Relaxed structures from a DFT study of the aqueous cleavage of the Ge-Ge bond of Ge(OGeH3)3-GeH3 (a cluster model of germanium under its native oxide) by water; 3 further explicit waters

They can include metastable forms and fragments. Learned potentials proposed many of the starting structures.

The reactants' complex (5 Ge, 20 H and 7 O atoms, singlet), relaxed in B3LYP-D4 in a continuum of water:
32
pbc="F F F"
Ge 1.256 -1.133 3.182
O 0.843 0.079 1.877
Ge 1.178 -0.093 0.126
O 0.704 1.514 -0.518
Ge 1.334 2.326 -2.028
O -0.103 -1.231 -0.432
Ge -0.545 -1.596 -2.164
Ge 3.434 -0.855 -0.411
O -1.945 2.255 -0.11
O -2.364 -1.271 1.143
O -1.658 1.145 2.44
O -3.646 0.154 -0.842
H 1.108 -2.538 2.578
H 2.699 -0.843 3.622
H 0.232 -0.847 4.286
H 0.094 2.604 -2.887
H 2.311 1.349 -2.7
H 2.024 3.615 -1.556
H 0.644 -2.34 -2.794
H -1.796 -2.473 -2.047
H -0.822 -0.259 -2.87
H 3.777 -1.969 0.589
H 4.395 0.332 -0.263
H 3.434 -1.39 -1.849
H -2.519 1.547 -0.478
H -1.022 1.969 -0.301
H -2.221 -0.485 1.716
H -1.524 -1.324 0.626
H -0.731 0.841 2.304
H -1.849 1.643 1.611
H -3.462 -0.277 -1.691
H -3.258 -0.45 -0.16

The products' complex (5 Ge, 20 H and 7 O atoms, singlet), relaxed in B3LYP-D4 in a continuum of water:
32
pbc="F F F"
Ge -3.039 2.009 -0.893
O -1.867 0.617 -1.088
Ge -0.125 0.606 -0.739
O 0.119 -0.461 0.656
Ge -1.001 -0.599 2.103
O 0.428 2.246 -0.447
Ge 0.809 3.108 1.116
Ge 3.747 -0.107 0.809
O -0.042 -2.585 -2.41
O 1.167 -2.936 0.076
O -2.64 -1.952 -1.603
O 0.779 -0.011 -2.122
H -2.696 3.046 -1.974
H -2.863 2.566 0.526
H -4.403 1.346 -1.114
H -2.014 -1.701 1.761
H -0.063 -0.985 3.252
H -1.664 0.77 2.297
H 1.09 2.054 2.194
H -0.428 3.959 1.44
H 2.04 3.962 0.783
H 3.091 1.068 0.071
H 2.957 -0.431 2.086
H 5.194 0.267 1.185
H 0.509 -0.951 -2.32
H 0.404 -2.857 -1.574
H 3.774 -1.342 -0.11
H 0.863 -2.028 0.315
H -0.983 -2.448 -2.15
H -2.449 -1.006 -1.391
H 2.131 -2.86 0.012
H -2.825 -2.363 -0.745

An intermediate (5 Ge, 20 H and 7 O atoms, singlet), relaxed in B3LYP-D4 in a continuum of water:
32
pbc="F F F"
Ge 0.234 -3.132 -0.316
O 0.883 -1.479 0.123
Ge -0.161 -0.201 0.963
O -1.738 -1.181 0.487
Ge -2.97 -0.749 -0.733
O -0.612 1.145 -0.194
Ge -0.45 2.916 0.172
Ge -0.826 -0.367 3.309
O 0.111 0.693 -2.731
O 1.479 0.83 1.358
O 2.197 -0.463 -1.775
O 3.234 1.434 -0.441
H 1.527 -3.88 -0.703
H -0.708 -3.037 -1.524
H -0.416 -3.763 0.921
H -3.625 0.606 -0.39
H -2.363 -0.707 -2.151
H -4.028 -1.874 -0.662
H -1.566 3.569 -0.663
H -0.671 3.126 1.678
H 0.937 3.399 -0.284
H 0.249 0.157 4.286
H -1.138 -1.835 3.666
H -2.114 0.457 3.515
H -0.518 0.087 -3.151
H -0.254 0.854 -1.815
H 1.921 0.471 2.141
H 2.561 1.26 0.304
H 1.711 -0.93 -0.972
H 1.418 -0.035 -2.284
H 2.697 0.328 -1.333
H 2.997 2.302 -0.802

An intermediate (5 Ge, 20 H and 7 O atoms, singlet), relaxed in B3LYP-D4 in a continuum of water:
32
pbc="F F F"
Ge 3.673 0.664 1.788
O 2.408 -0.582 1.344
Ge 0.922 -0.406 0.428
O 1.286 -0.263 -1.31
Ge 2.921 -0.399 -2.149
O 0.016 1.058 0.842
Ge -0.321 1.733 2.519
Ge -3.309 -1.036 0.881
O -0.879 0.023 -2.659
O -1.866 1.706 -1.023
O -2.15 -2.14 -2.12
O -0.018 -1.875 0.727
H 3.296 1.978 1.091
H 4.996 0.078 1.282
H 3.616 0.769 3.319
H 3.452 -1.808 -1.857
H 3.81 0.704 -1.561
H 2.557 -0.176 -3.619
H -1.649 2.475 2.342
H 0.855 2.665 2.841
H -0.406 0.541 3.479
H -3.919 0.292 0.216
H -4.724 -1.665 1.26
H -3.044 -0.365 2.301
H 0.029 -0.104 -2.207
H -1.346 0.732 -2.064
H -2.682 1.309 -0.659
H -1.191 1.551 -0.313
H -1.385 -0.859 -2.499
H -2.401 -1.979 -1.172
H -1.551 -2.904 -2.093
H -0.996 -1.715 0.645

A reactant or product on its own (5 Ge, 12 H and 3 O atoms, singlet), relaxed in B3LYP-D4 in a continuum of water:
20
pbc="F F F"
Ge -2.378 0.585 1.246
O -1.01 -0.612 1.182
Ge 0.105 -0.882 -0.197
Ge 0.377 -3.234 -0.734
O -0.56 0.072 -1.564
Ge 0.073 1.659 -2.187
O 1.65 -0.089 0.253
Ge 1.926 1.007 1.677
H -1.834 1.977 0.885
H -3.463 0.126 0.258
H -2.857 0.512 2.704
H -0.98 -3.777 -1.207
H 1.428 -3.355 -1.848
H 0.842 -3.966 0.534
H 0.149 2.653 -1.018
H 1.456 1.411 -2.813
H -0.968 2.078 -3.236
H 0.876 2.129 1.649
H 1.82 0.163 2.959
H 3.349 1.541 1.456

A reactant or product on its own (4 Ge, 10 H and 4 O atoms, singlet), relaxed in B3LYP-D4 in a continuum of water:
18
pbc="F F F"
O -1.548 -0.489 -2.768
Ge -0.684 -0.2 -1.242
O -0.814 1.51 -0.822
Ge 0.299 2.519 0.217
O 1.008 -0.665 -1.431
Ge 2.173 -1.325 -0.189
O -1.523 -1.223 -0.08
Ge -1.664 -1.02 1.73
H -1.151 -0.009 -3.512
H -0.377 3.896 0.221
H 0.344 1.874 1.61
H 1.679 2.535 -0.457
H 2.332 -0.262 0.908
H 3.459 -1.544 -0.996
H 1.581 -2.634 0.355
H -0.241 -1.04 2.308
H -2.496 -2.236 2.153
H -2.378 0.314 1.994
